Relaxed surfaces of Ni4Se5O19 (Amm2)

Miller indices refer to the conventional cell with roughly a = 15.3 Å, b = 5.5 Å, c = 8.2 Å. A slab's termination, or an adsorbate's site, needn't be the most stable one. Unless it was free, the lattice is the bulk crystal's, which may come from another functional.

A (010) slab (16 Ni, 76 O and 20 Se atoms), relaxed in r2SCAN+rVV10+U:
112
Lattice="8.1934 0 0 0 15.3409 0 0 0 24.851" pbc="T T F"
O 4.341 6.175 6.666
O 4.34 9.166 6.667
O 4.342 0 6.962
O 3.876 3.132 7.005
O 3.876 12.209 7.004
O 6.462 5.064 7.939
O 6.461 10.277 7.94
Se 5.191 6.115 7.998
Se 5.191 9.225 7.999
Se 5.358 0 8.175
O 6.35 1.344 8.192
O 1.829 1.772 8.176
Se 2.82 3.113 8.185
O 1.844 4.465 8.176
O 6.097 7.67 8.196
O 1.844 10.876 8.176
Se 2.82 12.227 8.185
O 1.829 13.569 8.177
O 6.35 13.997 8.191
Ni 0.024 4.795 8.636
Ni 0.024 10.545 8.635
Ni 8.185 1.572 8.665
Ni 8.185 13.769 8.665
O 4.327 6.03 9.388
O 4.328 9.31 9.389
O 4.469 0 9.651
O 3.68 3.103 9.674
O 3.68 12.237 9.674
O 8.012 3.172 9.811
O 8.012 12.168 9.811
O 0.155 0 9.864
O 0.056 6.268 9.912
O 0.056 9.073 9.911
Ni 4.092 1.562 10.924
Ni 4.092 4.704 10.86
Ni 4.093 10.636 10.86
Ni 4.092 13.778 10.923
O 6.108 1.762 11.039
O 6.093 4.514 11.017
O 2.104 4.958 11.044
O 2.104 10.383 11.044
O 6.093 10.826 11.017
O 6.108 13.577 11.039
O 2.077 1.378 11.067
Se 6.954 3.144 11.144
Se 6.954 12.196 11.144
O 2.077 13.962 11.067
Se 1.23 0 11.178
Se 1.038 6.153 11.212
O 1.984 7.67 11.184
Se 1.038 9.188 11.211
O 4.327 0 12.339
O 4.293 6.196 12.26
O 4.292 9.145 12.261
O 3.856 3.148 12.375
O 3.856 12.192 12.375
O 0.23 0 12.512
O 7.953 3.148 12.476
O 7.953 12.192 12.476
O 0.196 6.196 12.591
O 0.195 9.145 12.59
Se 5.135 6.153 13.639
Se 5.135 9.188 13.64
Se 5.327 0 13.673
Se 2.857 3.144 13.707
O 6.08 7.67 13.667
Se 2.858 12.196 13.707
O 6.174 1.378 13.784
O 2.011 1.762 13.812
O 1.996 4.514 13.834
O 6.2 4.958 13.807
O 6.201 10.383 13.807
O 1.997 10.826 13.834
O 2.011 13.577 13.812
O 6.174 13.962 13.784
Ni 8.189 1.562 13.927
Ni 8.188 13.778 13.928
Ni 8.189 4.704 13.991
Ni 8.189 10.636 13.991
O 4.153 6.268 14.939
O 4.153 9.073 14.94
O 4.251 0 14.987
O 3.916 3.172 15.04
O 3.916 12.168 15.04
O 0.372 0 15.2
O 7.776 3.103 15.177
O 7.777 12.237 15.177
O 0.23 6.03 15.463
O 0.231 9.31 15.462
Ni 4.088 1.572 16.186
Ni 4.121 4.795 16.215
Ni 4.121 10.545 16.216
Ni 4.088 13.769 16.186
Se 1.261 0 16.676
O 2.253 1.344 16.659
O 5.925 1.772 16.675
Se 6.917 3.113 16.666
O 5.94 4.465 16.675
O 2 7.67 16.655
O 5.941 10.876 16.675
Se 6.917 12.227 16.666
O 5.925 13.569 16.674
O 2.253 13.997 16.66
O 2.365 5.064 16.912
Se 1.094 6.115 16.853
Se 1.094 9.225 16.852
O 2.365 10.277 16.911
O 7.973 3.132 17.846
O 7.973 12.209 17.847
O 0.245 0 17.889
O 0.244 6.175 18.185
O 0.243 9.166 18.184

A (100) slab (8 Ni, 38 O and 10 Se atoms), relaxed in r2SCAN+rVV10+U:
56
Lattice="5.4526 0 0 0 8.1934 0 0 0 29.3209" pbc="T T F"
O 0 5.978 7.025
Se 2.726 1.137 8.491
O 1.315 4.22 8.542
O 4.137 4.22 8.542
Se 0 5.237 8.469
O 1.382 0.156 8.552
O 4.071 0.156 8.552
O 2.726 2.11 9.838
O 0 6.201 9.805
Ni 2.726 4.099 9.948
Ni 0 8.166 9.959
O 0 1.983 10.196
O 2.726 6.103 10.168
Se 2.726 6.975 11.542
O 1.383 7.987 11.54
O 4.07 7.987 11.54
Se 0 2.876 11.558
O 1.341 3.89 11.552
O 4.111 3.89 11.552
O 0 2.011 12.938
O 2.726 6.106 12.919
Ni 0 0.002 13.102
Ni 2.726 4.093 13.099
O 2.726 2.083 13.284
O 0 6.185 13.286
O 1.385 0.202 14.662
O 4.068 0.202 14.662
Se 2.726 1.215 14.661
O 1.342 4.299 14.659
O 4.111 4.299 14.659
Se 0 5.312 14.659
O 2.726 2.089 16.035
O 0 6.179 16.036
Ni 2.726 4.099 16.219
Ni 0 8.19 16.222
O 0 2.009 16.402
O 2.726 6.108 16.383
Se 0 2.878 17.779
O 1.343 3.89 17.781
O 4.109 3.89 17.781
Se 2.726 6.973 17.763
O 1.385 7.987 17.769
O 4.068 7.987 17.769
O 2.726 6.08 19.124
O 0 2.006 19.153
Ni 0 0.002 19.372
Ni 2.726 4.069 19.362
O 2.726 2.105 19.516
O 0 6.207 19.482
O 1.411 0.123 20.778
O 4.041 0.123 20.778
O 1.345 4.253 20.769
O 4.108 4.253 20.769
Se 0 5.234 20.829
Se 2.726 1.141 20.852
O 2.726 1.882 22.296

A (100) slab (16 Ni, 76 O and 20 Se atoms), relaxed in r2SCAN+rVV10+U with the first 62 atoms held:
112
Lattice="5.4526 0 0 0 8.1934 0 0 0 44.6618" pbc="T T F"
O 1.388 0.201 14.66
O 4.065 0.201 14.66
Se 2.726 1.217 14.66
O 1.338 4.297 14.66
O 4.114 4.297 14.66
Se 0 5.313 14.66
O 2.726 2.086 16.036
O 0 6.182 16.036
Ni 0 0.001 16.218
Ni 2.726 4.098 16.218
O 0 2.013 16.384
O 2.726 6.11 16.384
Se 0 2.88 17.761
O 1.339 3.895 17.774
O 4.113 3.895 17.774
Se 2.726 6.976 17.761
O 1.387 7.992 17.774
O 4.065 7.992 17.774
O 0 2.009 19.134
O 2.726 6.106 19.134
Ni 0 0.011 19.358
Ni 2.726 4.107 19.358
O 2.726 2.126 19.601
O 0 6.223 19.601
O 1.38 0.135 20.842
O 4.072 0.135 20.842
Se 2.726 1.037 20.79
O 1.346 4.231 20.842
O 4.106 4.231 20.842
Se 0 5.134 20.79
O 2.726 1.96 22.331
O 0 6.057 22.331
O 1.38 0.135 23.819
O 4.072 0.135 23.819
O 1.346 4.231 23.819
O 4.106 4.231 23.819
Se 2.726 1.037 23.871
Se 0 5.134 23.871
O 2.726 2.126 25.061
O 0 6.223 25.061
Ni 0 0.011 25.303
Ni 2.726 4.107 25.303
O 0 2.009 25.527
O 2.726 6.106 25.527
Se 0 2.88 26.9
O 1.339 3.895 26.888
O 4.113 3.895 26.888
Se 2.726 6.976 26.9
O 1.387 7.992 26.888
O 4.065 7.992 26.888
O 0 2.013 28.277
O 2.726 6.11 28.277
Ni 0 0.001 28.444
Ni 2.726 4.098 28.444
O 2.726 2.086 28.626
O 0 6.182 28.626
O 1.388 0.201 30.001
O 4.065 0.201 30.001
Se 2.726 1.217 30.001
O 1.338 4.297 30.001
O 4.114 4.297 30.001
Se 0 5.313 30.001
O 0 5.979 7.025
Se 2.726 1.138 8.494
O 1.315 4.221 8.544
O 4.138 4.221 8.544
Se 0 5.238 8.469
O 1.381 0.157 8.553
O 4.071 0.157 8.553
O 2.726 2.111 9.84
O 0 6.202 9.805
Ni 2.726 4.1 9.95
Ni 0 8.167 9.96
O 0 1.985 10.198
O 2.726 6.104 10.169
Se 2.726 6.976 11.543
O 1.383 7.988 11.541
O 4.07 7.988 11.541
Se 0 2.877 11.559
O 1.341 3.891 11.553
O 4.111 3.891 11.553
O 0 2.011 12.939
O 2.726 6.107 12.92
Ni 0 0.003 13.101
Ni 2.726 4.095 13.099
O 2.726 2.086 13.285
O 0 6.186 13.287
O 2.726 2.089 31.375
O 0 6.182 31.376
Ni 2.726 4.1 31.56
Ni 0 8.192 31.562
O 0 2.01 31.741
O 2.726 6.108 31.722
Se 0 2.879 33.118
O 1.343 3.891 33.121
O 4.109 3.891 33.121
Se 2.726 6.974 33.102
O 1.385 7.988 33.108
O 4.068 7.988 33.108
O 0 2.007 34.493
O 2.726 6.082 34.464
Ni 0 0.003 34.712
Ni 2.726 4.07 34.702
O 0 6.207 34.821
O 2.726 2.105 34.857
O 1.411 0.124 36.118
O 4.041 0.124 36.118
O 1.345 4.254 36.109
O 4.108 4.254 36.109
Se 2.726 1.142 36.193
Se 0 5.234 36.168
O 2.726 1.882 37.637
